Relaxed surfaces of VSe2 (P-3m1)

Miller indices refer to the conventional cell with roughly a = 3.2 Å, c = 5.9 Å. A slab's termination, or an adsorbate's site, needn't be the most stable one. Unless it was free, the lattice is the bulk crystal's, which may come from another functional.

A (0001) slab (6 Se and 3 V atoms), relaxed in LDA:
9
Lattice="3.2529 0 0 -1.6264 2.8171 0 0 0 29.5441" pbc="T T F"
Se 1.626 0.939 7.277
V 0 0 8.851
Se 0 1.878 10.394
Se 1.626 0.939 13.216
V 0 0 14.772
Se 0 1.878 16.328
Se 1.626 0.939 19.15
V 0 0 20.693
Se 0 1.878 22.267
